Relaxed structures from a DFT study of Pd on Co's site at the basal ⟨a⟩ edge dislocation in Co (P63/mmc)

They can include metastable forms and reference structures, such as a clean host or a free molecule. Learned potentials proposed many of the starting structures, and made any amorphous part.

The defect in the dipole's cell (Co743Pd, net moment 1233.6 μB), relaxed in RPBE with the first 506 atoms held:
744
Lattice="39.1538 0 0 0.0682 24.4975 2.1788 0 0 8.7151" pbc="T T T"
Co 9.427 5.296 0.511
Co 12.111 5.293 0.528
Co 4.012 5.225 0.642
Co 6.728 5.303 0.561
Co 14.832 5.261 0.603
Co 38.115 0.956 0.746
Co 1.569 1.085 0.725
Co 17.309 1.12 0.718
Co 4.181 1.202 0.7
Co 14.694 1.227 0.691
Co 6.795 1.272 0.68
Co 9.428 1.291 0.673
Co 12.07 1.279 0.676
Co 25.227 4.828 0.71
Co 27.77 4.785 0.712
Co 30.311 4.782 0.713
Co 32.853 4.818 0.712
Co 22.678 4.904 0.705
Co 35.397 4.888 0.71
Co 20.113 5.01 0.694
Co 37.952 4.985 0.704
Co 1.378 5.101 0.686
Co 17.511 5.135 0.667
Co 35.516 0.841 0.763
Co 5.88 9.446 0.857
Co 10.704 9.447 0.927
Co 8.297 9.457 0.914
Co 13.114 9.45 0.887
Co 8.098 3.301 1.234
Co 10.758 3.294 1.22
Co 2.815 3.167 1.345
Co 16.056 3.208 1.316
Co 5.452 3.277 1.287
Co 13.414 3.287 1.257
Co 34.178 2.823 1.438
Co 36.756 2.914 1.421
Co 0.197 3.033 1.391
Co 18.688 3.068 1.37
Co 26.546 6.84 1.409
Co 29.05 6.818 1.407
Co 31.555 6.834 1.409
Co 24.046 6.899 1.417
Co 34.058 6.886 1.416
Co 21.556 6.989 1.432
Co 36.555 6.968 1.428
Co 39.034 7.077 1.449
Co 33.972 10.98 1.388
Co 36.426 11.074 1.426
Co 36.335 15.195 1.408
Co 19.091 7.109 1.463
Co 2.326 7.209 1.496
Co 16.668 7.256 1.538
Co 19.27 11.233 1.478
Co 38.873 11.199 1.466
Co 2.159 11.333 1.507
Co 16.831 11.371 1.524
Co 38.774 15.333 1.453
Co 2.073 15.455 1.482
Co 4.541 15.55 1.504
Co 16.923 15.485 1.489
Co 7.018 15.61 1.521
Co 9.498 15.634 1.53
Co 11.977 15.621 1.527
Co 14.454 15.571 1.511
Co 4.726 7.351 1.606
Co 4.603 11.448 1.552
Co 7.053 11.51 1.598
Co 9.497 11.519 1.625
Co 11.937 11.513 1.614
Co 14.385 11.471 1.573
Co 7.105 7.394 1.748
Co 14.284 7.38 1.679
Co 9.499 7.357 1.81
Co 11.901 7.366 1.789
Co 8.084 5.301 2.708
Co 10.768 5.293 2.689
Co 13.466 5.29 2.739
Co 2.685 5.163 2.847
Co 16.184 5.202 2.819
Co 5.364 5.279 2.782
Co 24.104 8.946 2.848
Co 26.58 8.887 2.831
Co 29.059 8.865 2.824
Co 31.539 8.88 2.83
Co 34.017 8.931 2.846
Co 36.408 13.135 2.837
Co 36.248 17.255 2.838
Co 36.815 0.895 2.934
Co 0.264 1.021 2.915
Co 2.875 1.147 2.892
Co 5.487 1.244 2.867
Co 16.001 1.18 2.883
Co 8.109 1.286 2.854
Co 10.75 1.288 2.852
Co 13.384 1.26 2.861
Co 26.499 4.802 2.89
Co 29.041 4.779 2.891
Co 31.582 4.795 2.891
Co 34.124 4.849 2.89
Co 23.953 4.862 2.887
Co 36.673 4.933 2.886
Co 0.084 5.042 2.875
Co 21.398 4.954 2.88
Co 18.818 5.07 2.862
Co 21.639 9.041 2.872
Co 36.488 9.019 2.867
Co 38.945 9.135 2.894
Co 19.189 9.169 2.905
Co 2.234 9.27 2.934
Co 38.848 13.268 2.879
Co 2.138 13.397 2.919
Co 16.854 13.429 2.932
Co 38.682 17.392 2.898
Co 2 17.507 2.923
Co 4.494 17.596 2.936
Co 14.507 17.618 2.94
Co 6.996 17.656 2.944
Co 9.501 17.681 2.947
Co 12.005 17.668 2.946
Co 1.774 21.559 2.94
Co 4.356 21.657 2.92
Co 6.929 21.723 2.91
Co 12.077 21.736 2.91
Co 14.652 21.68 2.919
Co 9.502 21.751 2.907
Co 16.754 9.315 2.956
Co 4.665 9.403 2.997
Co 14.325 9.43 3.032
Co 4.591 13.5 2.958
Co 14.402 13.522 2.971
Co 7.047 13.562 2.987
Co 9.499 13.581 2.998
Co 11.949 13.57 2.994
Co 38.328 21.434 2.974
Co 9.501 9.449 3.107
Co 7.091 9.462 3.068
Co 11.908 9.45 3.091
Co 6.774 3.299 3.437
Co 9.428 3.297 3.399
Co 12.088 3.293 3.412
Co 1.503 3.099 3.549
Co 17.375 3.14 3.523
Co 4.133 3.23 3.496
Co 14.736 3.26 3.465
Co 32.892 2.789 3.622
Co 35.466 2.864 3.609
Co 19.995 3.001 3.57
Co 38.051 2.971 3.586
Co 27.798 6.824 3.586
Co 30.302 6.821 3.586
Co 22.799 6.94 3.602
Co 25.295 6.865 3.591
Co 32.807 6.855 3.591
Co 35.308 6.923 3.6
Co 20.319 7.046 3.622
Co 37.798 7.02 3.615
Co 1.109 7.141 3.646
Co 32.744 10.949 3.552
Co 35.2 11.022 3.585
Co 37.65 11.134 3.625
Co 37.553 15.265 3.612
Co 0.845 15.397 3.647
Co 3.142 19.59 3.646
Co 15.861 19.616 3.647
Co 5.689 19.667 3.643
Co 8.231 19.712 3.642
Co 10.772 19.718 3.642
Co 13.314 19.685 3.644
Co 36.955 23.383 3.635
Co 0.411 23.512 3.613
Co 3.012 23.633 3.595
Co 5.606 23.722 3.579
Co 13.402 23.739 3.573
Co 15.998 23.662 3.589
Co 8.2 23.768 3.565
Co 10.802 23.773 3.561
Co 17.873 7.18 3.671
Co 3.531 7.281 3.721
Co 0.939 11.266 3.665
Co 18.051 11.304 3.68
Co 3.38 11.396 3.708
Co 15.61 11.429 3.727
Co 3.305 15.506 3.672
Co 15.69 15.533 3.68
Co 5.779 15.585 3.692
Co 8.258 15.627 3.706
Co 10.738 15.632 3.709
Co 13.216 15.601 3.699
Co 37.147 19.369 3.677
Co 0.583 19.487 3.654
Co 15.473 7.331 3.782
Co 5.828 11.487 3.755
Co 8.277 11.519 3.794
Co 10.717 11.517 3.803
Co 13.16 11.499 3.775
Co 5.916 7.396 3.861
Co 13.095 7.382 3.925
Co 8.299 7.373 3.97
Co 10.701 7.354 3.988
Co 6.728 5.302 4.919
Co 9.427 5.296 4.868
Co 12.111 5.294 4.886
Co 14.694 1.227 5.049
Co 6.795 1.272 5.037
Co 9.428 1.291 5.031
Co 12.07 1.279 5.034
Co 1.378 5.101 5.043
Co 17.511 5.135 5.024
Co 4.011 5.226 4.999
Co 14.831 5.261 4.96
Co 25.342 8.911 5.017
Co 27.82 8.871 5.004
Co 30.299 8.868 5.004
Co 32.779 8.901 5.016
Co 22.87 8.989 5.038
Co 35.254 8.971 5.035
Co 35.186 13.076 4.993
Co 37.628 13.2 5.037
Co 35.516 0.841 5.121
Co 38.115 0.956 5.104
Co 1.569 1.085 5.083
Co 17.309 1.12 5.075
Co 4.181 1.202 5.058
Co 25.227 4.828 5.067
Co 27.77 4.785 5.07
Co 30.311 4.782 5.07
Co 32.853 4.818 5.07
Co 22.678 4.904 5.063
Co 35.397 4.888 5.068
Co 20.113 5.01 5.052
Co 37.952 4.985 5.061
Co 20.412 9.102 5.065
Co 37.719 9.074 5.058
Co 1.014 9.201 5.09
Co 17.97 9.241 5.106
Co 3.45 9.34 5.14
Co 0.915 13.334 5.078
Co 18.077 13.368 5.088
Co 3.363 13.453 5.117
Co 15.628 13.481 5.131
Co 37.459 17.326 5.054
Co 0.76 17.452 5.092
Co 3.245 17.555 5.109
Co 5.744 17.63 5.119
Co 13.257 17.647 5.123
Co 15.755 17.58 5.113
Co 8.248 17.673 5.125
Co 10.753 17.679 5.126
Co 0.477 21.499 5.134
Co 3.067 21.612 5.108
Co 15.941 21.639 5.106
Co 5.642 21.695 5.093
Co 8.215 21.742 5.087
Co 10.789 21.749 5.087
Co 13.364 21.713 5.092
Co 5.88 9.446 5.214
Co 15.539 9.382 5.171
Co 13.114 9.45 5.245
Co 5.819 13.536 5.153
Co 8.274 13.576 5.174
Co 10.724 13.579 5.176
Co 13.175 13.552 5.164
Co 37.018 21.367 5.176
Co 10.704 9.447 5.285
Co 8.297 9.457 5.272
Co 5.452 3.278 5.645
Co 8.099 3.301 5.591
Co 10.759 3.294 5.577
Co 13.414 3.287 5.615
Co 0.197 3.033 5.748
Co 18.688 3.068 5.727
Co 2.815 3.167 5.703
Co 16.056 3.208 5.674
Co 33.972 10.98 5.746
Co 6.902 23.75 5.75
Co 9.5 23.775 5.739
Co 12.103 23.761 5.744
Co 34.178 2.823 5.795
Co 36.756 2.914 5.778
Co 26.546 6.84 5.767
Co 29.05 6.818 5.765
Co 31.555 6.834 5.767
Co 24.046 6.899 5.774
Co 34.058 6.886 5.774
Co 21.556 6.989 5.789
Co 36.555 6.968 5.786
Co 19.091 7.109 5.82
Co 39.034 7.077 5.806
Co 36.426 11.074 5.784
Co 19.27 11.233 5.835
Co 38.873 11.199 5.823
Co 36.335 15.195 5.766
Co 38.774 15.333 5.81
Co 2.073 15.455 5.839
Co 16.923 15.485 5.847
Co 38.447 19.429 5.842
Co 1.865 19.542 5.828
Co 4.416 19.633 5.823
Co 6.96 19.694 5.821
Co 9.501 19.72 5.82
Co 12.043 19.706 5.822
Co 14.587 19.655 5.824
Co 35.649 23.324 5.827
Co 38.261 23.447 5.803
Co 1.712 23.575 5.783
Co 17.298 23.608 5.777
Co 4.309 23.683 5.766
Co 14.7 23.706 5.76
Co 2.326 7.209 5.854
Co 16.668 7.256 5.895
Co 2.159 11.333 5.865
Co 4.603 11.448 5.91
Co 16.831 11.371 5.882
Co 14.385 11.471 5.93
Co 4.541 15.55 5.861
Co 7.018 15.61 5.879
Co 9.498 15.634 5.888
Co 11.977 15.621 5.884
Co 14.454 15.571 5.869
Co 4.726 7.352 5.964
Co 14.284 7.38 6.036
Co 7.053 11.51 5.956
Co 9.497 11.519 5.982
Co 11.937 11.513 5.972
Co 7.105 7.393 6.106
Co 11.901 7.366 6.147
Co 9.498 7.357 6.167
Co 10.768 5.293 7.047
Co 5.364 5.28 7.14
Co 8.084 5.301 7.065
Co 13.467 5.29 7.097
Co 2.875 1.147 7.249
Co 5.487 1.244 7.225
Co 16.001 1.18 7.24
Co 8.109 1.286 7.211
Co 10.75 1.288 7.21
Co 13.385 1.26 7.218
Co 26.499 4.802 7.247
Co 29.041 4.779 7.249
Co 31.582 4.795 7.249
Co 34.124 4.849 7.248
Co 23.953 4.862 7.244
Co 36.673 4.933 7.244
Co 0.084 5.042 7.233
Co 21.398 4.954 7.237
Co 18.818 5.07 7.22
Co 2.685 5.163 7.205
Co 16.184 5.202 7.176
Co 24.104 8.946 7.205
Co 26.58 8.887 7.188
Co 29.059 8.865 7.181
Co 31.539 8.88 7.188
Co 34.017 8.931 7.204
Co 21.639 9.041 7.229
Co 36.488 9.019 7.225
Co 36.408 13.135 7.194
Co 38.848 13.268 7.237
Co 36.248 17.255 7.195
Co 36.815 0.895 7.292
Co 0.264 1.021 7.273
Co 38.945 9.135 7.252
Co 19.189 9.169 7.262
Co 2.234 9.27 7.291
Co 16.754 9.314 7.314
Co 2.138 13.397 7.276
Co 16.854 13.429 7.289
Co 4.591 13.5 7.315
Co 14.402 13.522 7.328
Co 7.047 13.562 7.345
Co 38.682 17.392 7.256
Co 2 17.507 7.28
Co 4.494 17.596 7.293
Co 14.507 17.618 7.297
Co 6.996 17.656 7.302
Co 9.501 17.681 7.305
Co 12.005 17.668 7.304
Co 38.328 21.434 7.332
Co 1.774 21.558 7.298
Co 4.356 21.658 7.278
Co 6.929 21.723 7.268
Co 12.077 21.736 7.267
Co 14.652 21.68 7.276
Co 9.502 21.751 7.265
Co 4.665 9.403 7.354
Co 14.325 9.43 7.389
Co 7.091 9.461 7.426
Co 11.908 9.45 7.449
Co 9.499 13.581 7.356
Co 11.949 13.57 7.351
Co 9.501 9.449 7.464
Co 6.773 3.299 7.794
Co 9.428 3.296 7.756
Co 12.088 3.293 7.769
Co 14.736 3.26 7.823
Co 19.995 3.001 7.927
Co 38.051 2.971 7.944
Co 1.503 3.099 7.906
Co 17.375 3.14 7.881
Co 4.133 3.23 7.853
Co 27.798 6.824 7.944
Co 30.302 6.821 7.944
Co 25.295 6.865 7.948
Co 32.807 6.855 7.948
Co 32.744 10.949 7.909
Co 35.2 11.022 7.943
Co 5.605 23.722 7.937
Co 13.402 23.739 7.93
Co 15.998 23.662 7.947
Co 8.2 23.768 7.922
Co 10.802 23.773 7.919
Co 32.892 2.789 7.979
Co 35.466 2.864 7.967
Co 22.799 6.94 7.959
Co 35.308 6.923 7.958
Co 20.319 7.046 7.98
Co 37.798 7.02 7.973
Co 1.109 7.141 8.003
Co 17.873 7.18 8.028
Co 37.65 11.134 7.982
Co 0.939 11.266 8.022
Co 18.051 11.304 8.037
Co 37.553 15.265 7.969
Co 0.845 15.397 8.005
Co 3.305 15.506 8.03
Co 15.69 15.532 8.037
Co 5.779 15.585 8.049
Co 37.147 19.368 8.035
Co 0.583 19.487 8.012
Co 3.142 19.59 8.003
Co 15.861 19.616 8.005
Co 5.689 19.667 8
Co 8.231 19.712 7.999
Co 10.772 19.718 8
Co 13.314 19.685 8.001
Co 36.955 23.383 7.993
Co 0.411 23.512 7.971
Co 3.012 23.633 7.953
Co 3.531 7.281 8.078
Co 15.473 7.33 8.139
Co 3.38 11.396 8.066
Co 15.61 11.429 8.085
Co 5.828 11.487 8.112
Co 13.16 11.5 8.132
Co 8.258 15.627 8.063
Co 10.738 15.632 8.067
Co 13.216 15.601 8.056
Co 5.916 7.397 8.218
Co 8.276 11.519 8.152
Co 10.717 11.517 8.16
Co 8.298 7.372 8.327
Co 10.701 7.354 8.346
Co 13.095 7.382 8.282
Co 35.186 13.076 9.35
Co 25.342 8.911 9.374
Co 27.82 8.871 9.362
Co 30.299 8.868 9.361
Co 32.779 8.901 9.373
Co 22.87 8.989 9.395
Co 35.254 8.971 9.392
Co 20.412 9.102 9.423
Co 37.719 9.074 9.416
Co 1.014 9.201 9.448
Co 37.628 13.2 9.395
Co 0.915 13.334 9.435
Co 18.077 13.368 9.446
Co 37.459 17.326 9.411
Co 0.76 17.452 9.449
Co 5.642 21.695 9.45
Co 8.215 21.742 9.444
Co 10.789 21.749 9.444
Co 13.364 21.713 9.449
Co 17.97 9.241 9.464
Co 3.45 9.34 9.498
Co 15.539 9.382 9.529
Co 3.363 13.453 9.475
Co 5.819 13.536 9.511
Co 15.628 13.481 9.489
Co 8.274 13.576 9.531
Co 10.724 13.579 9.534
Co 13.175 13.551 9.521
Co 3.245 17.555 9.466
Co 5.744 17.63 9.477
Co 13.257 17.647 9.48
Co 15.755 17.58 9.471
Co 8.248 17.673 9.482
Co 10.753 17.679 9.484
Co 37.018 21.367 9.533
Co 0.477 21.499 9.492
Co 3.066 21.612 9.465
Co 15.941 21.639 9.463
Co 1.712 23.575 10.14
Co 17.298 23.608 10.134
Co 4.309 23.683 10.124
Co 6.902 23.75 10.108
Co 14.7 23.706 10.117
Co 9.5 23.776 10.097
Co 12.103 23.761 10.102
Co 38.447 19.429 10.2
Co 1.865 19.542 10.185
Co 4.416 19.632 10.18
Co 6.96 19.694 10.178
Co 9.501 19.72 10.178
Co 12.043 19.706 10.179
Co 14.587 19.655 10.181
Co 35.649 23.324 10.184
Co 38.261 23.447 10.16
Co 19.92 0.992 0.739
Co 27.724 0.73 0.788
Co 30.329 0.729 0.79
Co 25.122 0.776 0.773
Co 32.924 0.764 0.779
Co 22.523 0.872 0.757
Co 33.907 15.072 1.341
Co 29.031 2.748 1.446
Co 23.88 2.84 1.43
Co 26.456 2.771 1.442
Co 31.606 2.767 1.445
Co 21.293 2.942 1.408
Co 26.615 10.93 1.365
Co 29.067 10.913 1.358
Co 31.517 10.928 1.364
Co 24.16 10.992 1.395
Co 21.711 11.101 1.437
Co 24.252 15.102 1.357
Co 21.819 15.227 1.421
Co 19.379 15.365 1.46
Co 26.721 16.988 2.582
Co 29.093 17.148 2.553
Co 31.484 17.111 2.587
Co 29.077 12.968 2.731
Co 31.515 12.981 2.749
Co 33.86 17.121 2.713
Co 24.341 17.169 2.744
Co 24.175 13.039 2.797
Co 26.632 12.974 2.754
Co 33.964 13.029 2.791
Co 21.737 13.167 2.846
Co 23.826 0.821 2.946
Co 34.22 0.797 2.95
Co 21.224 0.927 2.928
Co 18.614 1.057 2.908
Co 19.299 13.302 2.888
Co 21.926 17.289 2.854
Co 19.48 17.423 2.903
Co 17.002 17.533 2.927
Co 17.228 21.589 2.934
Co 26.423 0.748 2.962
Co 29.025 0.727 2.972
Co 31.627 0.741 2.965
Co 22.428 21.343 3.003
Co 25.044 21.275 3.046
Co 35.705 21.301 3.022
Co 19.818 21.471 2.96
Co 27.781 21.238 3.107
Co 30.425 21.201 3.125
Co 33.069 21.21 3.079
Co 27.884 15.017 3.449
Co 30.284 15.042 3.438
Co 27.842 10.917 3.539
Co 30.292 10.916 3.538
Co 25.46 15.016 3.492
Co 32.695 15.04 3.485
Co 25.169 2.801 3.616
Co 27.743 2.755 3.624
Co 30.319 2.753 3.625
Co 22.589 2.887 3.599
Co 22.934 11.041 3.594
Co 25.387 10.957 3.557
Co 20.49 11.166 3.635
Co 35.121 15.127 3.556
Co 23.041 15.166 3.568
Co 20.603 15.299 3.621
Co 21.2 23.421 3.626
Co 18.596 23.548 3.606
Co 18.155 15.428 3.654
Co 34.496 19.246 3.731
Co 23.587 19.286 3.701
Co 20.984 19.402 3.669
Co 18.411 19.517 3.652
Co 26.443 23.23 3.665
Co 29.095 23.212 3.681
Co 31.729 23.222 3.676
Co 23.811 23.304 3.654
Co 34.344 23.276 3.66
Pd 26.336 19.178 3.776
Co 29.108 19.209 3.845
Co 31.783 19.194 3.81
Co 30.29 17.131 4.736
Co 27.892 17.113 4.751
Co 32.673 17.099 4.82
Co 27.853 12.965 4.921
Co 30.293 12.975 4.914
Co 32.738 12.997 4.947
Co 25.493 17.009 4.866
Co 25.405 12.997 4.958
Co 22.955 13.096 4.998
Co 20.518 13.234 5.046
Co 23.125 17.224 4.986
Co 35.05 17.183 4.963
Co 27.723 0.729 5.148
Co 30.327 0.728 5.149
Co 25.125 0.775 5.133
Co 32.924 0.763 5.136
Co 22.525 0.868 5.114
Co 19.92 0.991 5.096
Co 20.704 17.359 5.062
Co 18.243 17.481 5.095
Co 18.522 21.532 5.124
Co 34.387 21.244 5.229
Co 23.763 21.264 5.222
Co 21.127 21.403 5.16
Co 26.419 21.235 5.321
Co 29.093 21.205 5.314
Co 31.746 21.199 5.284
Co 29.083 15.04 5.612
Co 31.487 15.036 5.635
Co 26.615 10.932 5.725
Co 29.068 10.913 5.716
Co 31.518 10.928 5.722
Co 26.676 15.02 5.652
Co 24.24 15.071 5.717
Co 33.907 15.071 5.699
Co 29.031 2.748 5.804
Co 23.881 2.839 5.787
Co 26.456 2.773 5.8
Co 31.605 2.766 5.803
Co 21.294 2.941 5.764
Co 24.159 10.993 5.753
Co 21.71 11.1 5.794
Co 21.819 15.23 5.776
Co 19.379 15.366 5.818
Co 19.695 19.461 5.837
Co 17.133 19.569 5.828
Co 33.038 23.241 5.849
Co 25.126 23.251 5.839
Co 22.512 23.354 5.815
Co 19.899 23.483 5.793
Co 22.291 19.338 5.862
Co 35.833 19.306 5.877
Co 27.768 23.211 5.853
Co 30.413 23.214 5.857
Co 24.976 19.189 5.987
Co 27.773 19.203 6.044
Co 30.44 19.199 6.012
Co 33.138 19.205 5.952
Co 29.089 17.132 6.908
Co 31.483 17.113 6.944
Co 26.69 17.12 6.955
Co 26.628 12.978 7.118
Co 29.073 12.973 7.091
Co 31.514 12.981 7.106
Co 33.963 13.029 7.149
Co 24.307 17.113 7.105
Co 33.86 17.12 7.071
Co 24.179 13.04 7.16
Co 21.737 13.163 7.201
Co 19.299 13.302 7.246
Co 21.916 17.29 7.213
Co 26.423 0.748 7.319
Co 29.027 0.723 7.329
Co 31.628 0.74 7.322
Co 23.823 0.818 7.301
Co 34.221 0.797 7.307
Co 21.222 0.928 7.283
Co 18.613 1.058 7.265
Co 19.477 17.422 7.261
Co 17.001 17.533 7.284
Co 19.82 21.47 7.318
Co 17.228 21.589 7.291
Co 25.08 21.216 7.441
Co 33.069 21.209 7.437
Co 22.437 21.333 7.361
Co 35.705 21.301 7.38
Co 27.756 21.203 7.496
Co 30.421 21.2 7.48
Co 27.877 15.037 7.796
Co 30.282 15.041 7.798
Co 32.694 15.041 7.842
Co 27.842 10.916 7.895
Co 30.292 10.918 7.896
Co 25.387 10.956 7.914
Co 23.029 15.148 7.932
Co 25.462 15.052 7.855
Co 35.121 15.126 7.914
Co 25.169 2.801 7.973
Co 27.743 2.754 7.981
Co 30.318 2.752 7.982
Co 22.589 2.887 7.956
Co 22.933 11.043 7.952
Co 20.489 11.165 7.993
Co 20.6 15.298 7.979
Co 18.153 15.427 8.012
Co 20.987 19.401 8.025
Co 18.411 19.517 8.009
Co 26.443 23.223 8.026
Co 29.09 23.21 8.034
Co 31.728 23.22 8.033
Co 23.819 23.302 8.002
Co 34.344 23.276 8.018
Co 21.204 23.417 7.981
Co 18.596 23.548 7.963
Co 34.496 19.245 8.088
Co 23.61 19.262 8.063
Co 26.379 19.206 8.159
Co 29.103 19.198 8.196
Co 31.778 19.195 8.168
Co 27.891 17.123 9.088
Co 30.289 17.132 9.095
Co 25.512 17.127 9.2
Co 32.673 17.099 9.177
Co 25.399 13 9.313
Co 27.857 12.965 9.275
Co 30.294 12.977 9.273
Co 32.738 12.998 9.305
Co 23.125 17.21 9.348
Co 35.05 17.182 9.32
Co 22.957 13.101 9.361
Co 20.519 13.233 9.403
Co 20.705 17.36 9.421
Co 18.243 17.481 9.453
Co 21.12 21.407 9.516
Co 18.521 21.532 9.481
Co 26.415 21.196 9.649
Co 31.748 21.2 9.641
Co 34.388 21.244 9.586
Co 23.736 21.286 9.56
Co 29.097 21.203 9.663
Co 26.671 15.006 9.983
Co 29.078 15.046 9.972
Co 31.486 15.035 9.992
Co 22.281 19.339 10.219
Co 24.9 19.25 10.232
Co 35.833 19.306 10.235
Co 19.693 19.461 10.194
Co 17.133 19.569 10.185
Co 27.765 23.21 10.207
Co 30.412 23.211 10.215
Co 33.038 23.242 10.206
Co 25.126 23.256 10.19
Co 22.507 23.361 10.173
Co 19.898 23.485 10.151
Co 27.789 19.198 10.325
Co 33.139 19.205 10.308
Co 30.44 19.199 10.373
